Relaxed point defects in KTlZrS3 (P21/m)

Each is one defect in a periodic cell, named by the atoms that it adds and removes. Nearby atoms may have rearranged, and its site needn't be the most stable one. Unless it was free, the lattice is the bulk crystal's, which may come from another functional.

Y in place of one Zr atom (K8S24Tl8YZr7, charge +1), loosely relaxed in r2SCAN+rVV10:
48
Lattice="7.8244 -7.6162 0.025 -7.8244 -7.6162 -0.025 -6.6506 0 -10.1051" pbc="T T T"
S -9.113 -4.552 -10.085
S -9.078 -12.427 -10.003
S -9.057 -8.623 -10.027
S -1.304 -8.5 -9.914
Tl -6.303 -12.432 -8.661
Y -10.22 -6.473 -8.714
Tl -6.231 -4.797 -8.638
Zr -9.855 -10.562 -8.522
Tl 1.242 -8.543 -8.483
Tl -6.492 -8.443 -8.495
Zr -2.268 -10.425 -8.405
Zr -2.236 -6.659 -8.36
S -3.576 -12.194 -7.182
S -3.476 -8.503 -7.153
S -3.448 -4.644 -7.183
S -7.864 -10.562 -7.102
S -0.206 -10.597 -7.027
S -10.605 -8.44 -6.856
S -0.246 -6.662 -6.941
S -8.832 -7.299 -6.643
K -5.251 -6.642 -5.356
K -5.295 -2.756 -5.378
K -5.268 -10.437 -5.329
K 2.549 -6.602 -5.334
K -1.464 -12.401 -4.797
K -1.369 -8.62 -4.796
K -1.369 -4.727 -4.781
K -9.071 -8.826 -4.22
S -6.321 -8.56 -3.159
S -6.473 -4.738 -3.236
S 1.337 -8.515 -3.134
S 1.356 -4.708 -3.078
S -3.174 -10.517 -2.966
S 4.581 -6.675 -2.951
S -3.163 -6.638 -2.98
S -3.305 -2.861 -2.962
Zr -4.333 -8.587 -1.77
Zr -4.482 -4.737 -1.799
Zr 3.321 -8.544 -1.712
Zr 3.395 -4.786 -1.711
Tl -0.244 -14.247 -1.625
Tl -0.271 -10.465 -1.57
Tl -0.279 -6.634 -1.534
Tl -0.089 -2.806 -1.436
S -5.474 -6.704 -0.34
S 2.412 -10.432 -0.175
S 2.465 -6.645 -0.15
S 2.527 -2.844 -0.099

Y in place of one Zr atom (K16S48Tl16YZr15, charge -1), relaxed in r2SCAN+rVV10:
96
Lattice="-6.6506 7.6162 -10.1051 -6.6506 -7.6162 -10.1051 -8.9983 7.6162 10.0551" pbc="T T T"
K -11.907 0.95 -15.447
K -15.817 2.855 -14.885
S -13.064 -0.945 -13.225
S -13.065 2.845 -13.224
S -17.651 4.743 -13.1
S -9.817 -2.867 -13.04
S -9.799 0.952 -13.043
S -9.817 4.77 -13.04
Zr -11.049 -0.954 -11.83
Zr -11.049 2.855 -11.829
Tl -14.684 0.951 -11.626
Tl -14.712 4.745 -11.61
S -11.971 0.952 -10.293
S -11.978 4.746 -10.288
S -16.97 2.829 -9.951
S -16.954 6.543 -9.996
S -9.136 -4.763 -9.928
S -9.134 -0.952 -9.926
S -9.134 2.849 -9.926
S -9.136 6.66 -9.928
Tl -6.393 -4.757 -8.574
Tl -6.415 -0.955 -8.585
Tl -6.415 2.848 -8.584
Tl -14.27 2.86 -8.602
Tl -14.298 6.67 -8.553
Tl -6.393 6.653 -8.574
Zr -10.06 -2.86 -8.399
Zr -10.063 0.95 -8.396
Zr -17.912 4.746 -8.406
Zr -10.06 4.759 -8.398
Y -17.885 8.565 -8.403
Zr -10.054 8.567 -8.393
S -11.305 -0.956 -7.171
S -11.305 2.853 -7.17
S -11.286 6.659 -7.166
S -19.17 6.528 -7.123
S -8.036 -2.856 -7.002
S -8.041 0.949 -6.996
S -15.882 4.727 -7.011
S -8.035 4.754 -7.002
S -8.026 8.565 -7
S -15.688 8.566 -6.909
K -13.113 0.948 -5.35
K -13.128 4.778 -5.369
K -5.305 -2.813 -5.305
K -5.3 0.95 -5.313
K -5.303 4.712 -5.305
K -13.044 8.565 -5.316
K -9.19 -0.957 -4.776
K -17.024 2.846 -4.803
K -9.19 2.858 -4.776
K -16.985 6.657 -4.807
K -9.167 6.661 -4.78
K -16.986 10.477 -4.807
S -14.253 -0.973 -3.155
S -14.254 2.871 -3.155
S -6.453 -0.943 -3.079
S -6.453 2.844 -3.08
S -14.249 6.667 -3.127
S -14.249 10.465 -3.126
S -10.985 0.95 -2.968
S -11.001 4.775 -2.994
S -10.959 8.568 -2.954
S -3.188 0.951 -2.935
Zr -12.224 -0.964 -1.737
Zr -4.419 -0.955 -1.699
Zr -12.223 2.86 -1.738
Zr -4.419 2.857 -1.7
Zr -12.225 6.665 -1.737
Zr -12.225 10.465 -1.737
Tl -15.852 0.95 -1.589
Tl -15.859 4.758 -1.563
Tl -15.858 8.567 -1.563
Tl -15.86 12.378 -1.562
Tl -8.079 0.951 -1.464
Tl -8.062 4.772 -1.506
S -13.189 0.95 -0.268
S -5.331 0.952 -0.168
S -13.17 4.775 -0.221
S -5.326 4.773 -0.183
S -13.161 8.568 -0.214
S -13.17 12.359 -0.22
S -10.305 2.969 0.11
S -10.32 6.683 0.153
Tl -7.62 6.651 1.502
Tl -7.65 2.845 1.552
Zr -11.264 4.77 1.699
Zr -11.241 8.565 1.692
S -4.635 2.855 2.939
S -12.5 6.699 2.919
S -12.499 10.431 2.918
S -12.521 2.985 2.981
S -9.233 4.788 3.093
S -9.212 8.565 3.092
K -6.478 4.735 4.735
K -10.374 6.672 5.302
